Relaxed surfaces of ZrZnSi (Pnma)

Miller indices refer to the conventional cell with roughly a = 6.5 Å, b = 3.9 Å, c = 7.8 Å. A slab's termination, or an adsorbate's site, needn't be the most stable one. Unless it was free, the lattice is the bulk crystal's, which may come from another functional.

A (210) slab (16 Si, 16 Zn and 16 Zr atoms), relaxed in r2SCAN:
48
Lattice="7.6849 0 0 0 10.1641 0 0 0 24.0832" pbc="T T F"
Si 6.753 2.564 7.479
Si 4.775 7.646 7.479
Zr 5.278 4.974 7.878
Zr 6.249 10.056 7.878
Zn 4.31 2 8.09
Zn 7.218 7.082 8.09
Zn 0.48 4.416 8.315
Zn 3.363 9.499 8.315
Si 2.921 3.882 8.836
Si 0.921 8.964 8.836
Zr 1.279 1.547 8.866
Zr 2.563 6.629 8.866
Si 4.752 0.435 10.069
Si 6.775 5.517 10.069
Zr 6.316 2.801 10.268
Zr 5.212 7.883 10.268
Zn 4.371 5.011 10.594
Zn 7.157 10.093 10.594
Zn 3.267 2.187 10.956
Zn 0.575 7.269 10.956
Zr 1.344 4.42 11.268
Zr 2.498 9.502 11.268
Si 0.874 1.696 11.557
Si 2.968 6.778 11.557
Si 4.717 3.387 12.526
Si 6.81 8.469 12.526
Zr 5.187 0.662 12.815
Zr 6.341 5.744 12.815
Zn 7.11 2.895 13.127
Zn 4.418 7.977 13.127
Zn 0.528 0.071 13.49
Zn 3.314 5.153 13.49
Zr 2.473 2.281 13.815
Zr 1.369 7.363 13.815
Si 0.91 4.647 14.015
Si 2.932 9.729 14.015
Si 6.763 1.2 15.247
Zr 5.122 3.536 15.218
Si 4.764 6.282 15.247
Zr 6.405 8.618 15.218
Zn 4.322 0.666 15.769
Zn 7.205 5.748 15.769
Zn 0.467 3.082 15.994
Zn 3.375 8.164 15.994
Zr 1.436 0.108 16.205
Zr 2.407 5.19 16.205
Si 2.91 2.518 16.604
Si 0.932 7.6 16.604

A (210) slab with H added as an adsorbate (1 H, 16 Si, 16 Zn and 16 Zr atoms), relaxed in r2SCAN with the first 24 atoms held:
49
Lattice="7.6849 0 0 0 10.1641 0 0 0 24.0832" pbc="T T F"
Si 6.753 2.564 6.229
Si 4.775 7.646 6.229
Zr 5.278 4.974 6.628
Zr 6.249 10.056 6.628
Zn 4.31 2 6.84
Zn 7.218 7.082 6.84
Zn 0.48 4.416 7.065
Zn 3.363 9.499 7.065
Zr 1.279 1.547 7.616
Si 2.921 3.882 7.586
Zr 2.563 6.629 7.616
Si 0.921 8.964 7.586
Si 4.752 0.435 8.819
Si 6.775 5.517 8.819
Zr 6.316 2.801 9.018
Zr 5.212 7.883 9.018
Zn 4.371 5.011 9.344
Zn 7.157 10.093 9.344
Zn 3.267 2.187 9.706
Zn 0.575 7.269 9.706
Zr 1.344 4.42 10.018
Zr 2.498 9.502 10.018
Si 0.874 1.696 10.307
Si 2.968 6.778 10.307
Si 4.713 3.394 11.265
Si 6.801 8.469 11.299
Zr 5.17 0.658 11.559
Zr 6.351 5.74 11.568
Zn 7.108 2.906 11.851
Zn 4.414 7.977 11.89
Zn 0.536 0.056 12.234
Zn 3.323 5.158 12.237
Zr 2.479 2.28 12.554
Zr 1.382 7.363 12.57
Si 0.921 4.644 12.755
Si 2.911 9.727 12.767
Si 6.759 1.282 13.862
Zr 5.12 3.531 13.966
Si 4.789 6.287 13.989
Zr 6.445 8.649 14.032
Zn 4.335 0.665 14.495
Zn 7.217 5.73 14.514
Zn 3.433 8.189 14.739
Zn 0.469 3.087 14.758
Zr 2.427 5.147 14.944
Zr 1.358 0.064 14.988
Si 1.073 7.506 15.322
Si 2.909 2.483 15.356
H 7.206 9.729 15.548

A (210) slab with H added as an adsorbate (1 H, 16 Si, 16 Zn and 16 Zr atoms), relaxed in r2SCAN with the first 24 atoms held:
49
Lattice="7.6849 0 0 0 10.1641 0 0 0 24.0832" pbc="T T F"
Si 6.753 2.564 6.229
Si 4.775 7.646 6.229
Zr 5.278 4.974 6.628
Zr 6.249 10.056 6.628
Zn 4.31 2 6.84
Zn 7.218 7.082 6.84
Zn 0.48 4.416 7.065
Zn 3.363 9.499 7.065
Zr 1.279 1.547 7.616
Si 2.921 3.882 7.586
Zr 2.563 6.629 7.616
Si 0.921 8.964 7.586
Si 4.752 0.435 8.819
Si 6.775 5.517 8.819
Zr 6.316 2.801 9.018
Zr 5.212 7.883 9.018
Zn 4.371 5.011 9.344
Zn 7.157 10.093 9.344
Zn 3.267 2.187 9.706
Zn 0.575 7.269 9.706
Zr 1.344 4.42 10.018
Zr 2.498 9.502 10.018
Si 0.874 1.696 10.307
Si 2.968 6.778 10.307
Si 4.718 3.383 11.274
Si 6.82 8.463 11.282
Zr 5.199 0.667 11.557
Zr 6.336 5.742 11.558
Zn 7.112 2.892 11.876
Zn 4.423 7.979 11.879
Zn 0.525 0.071 12.241
Zn 3.314 5.149 12.233
Zr 2.473 2.276 12.566
Zr 1.39 7.361 12.605
Si 0.914 4.644 12.747
Si 2.931 9.738 12.743
Si 6.778 1.206 13.998
Zr 5.134 3.548 13.96
Si 4.735 6.295 13.99
Zr 6.4 8.611 13.98
Zn 7.171 5.775 14.42
Zn 4.337 0.674 14.508
Zn 0.451 3.106 14.745
Zn 3.442 8.252 14.746
Zr 2.382 5.189 14.948
Zr 1.465 0.144 14.956
Si 2.927 2.539 15.344
Si 0.974 7.668 15.347
H 1.509 6.572 16.374

A (210) slab with H added as an adsorbate (1 H, 16 Si, 16 Zn and 16 Zr atoms), relaxed in r2SCAN with the first 24 atoms held:
49
Lattice="7.6849 0 0 0 10.1641 0 0 0 24.0832" pbc="T T F"
Si 6.753 2.564 6.229
Si 4.775 7.646 6.229
Zr 5.278 4.974 6.628
Zr 6.249 10.056 6.628
Zn 4.31 2 6.84
Zn 7.218 7.082 6.84
Zn 0.48 4.416 7.065
Zn 3.363 9.499 7.065
Zr 1.279 1.547 7.616
Si 2.921 3.882 7.586
Zr 2.563 6.629 7.616
Si 0.921 8.964 7.586
Si 4.752 0.435 8.819
Si 6.775 5.517 8.819
Zr 6.316 2.801 9.018
Zr 5.212 7.883 9.018
Zn 4.371 5.011 9.344
Zn 7.157 10.093 9.344
Zn 3.267 2.187 9.706
Zn 0.575 7.269 9.706
Zr 1.344 4.42 10.018
Zr 2.498 9.502 10.018
Si 0.874 1.696 10.307
Si 2.968 6.778 10.307
Si 4.692 3.391 11.27
Si 6.815 8.47 11.278
Zr 5.184 0.664 11.557
Zr 6.355 5.747 11.572
Zn 7.109 2.9 11.834
Zn 4.417 7.982 11.876
Zn 0.551 0.054 12.242
Zn 3.313 5.163 12.237
Zr 2.448 2.293 12.6
Zr 1.373 7.346 12.559
Si 0.879 4.614 12.805
Si 2.936 9.737 12.782
Si 6.769 1.216 13.909
Zr 5.212 3.563 13.934
Si 4.775 6.288 13.994
Zr 6.405 8.634 13.968
Zn 4.332 0.667 14.524
Zn 7.226 5.738 14.575
Zn 3.372 8.174 14.739
Zr 2.401 5.186 14.938
Zr 1.401 0.16 15.033
Zn 0.502 2.936 15.068
Si 3.065 2.599 15.305
Si 0.939 7.62 15.35
H 0.679 1.526 16.266
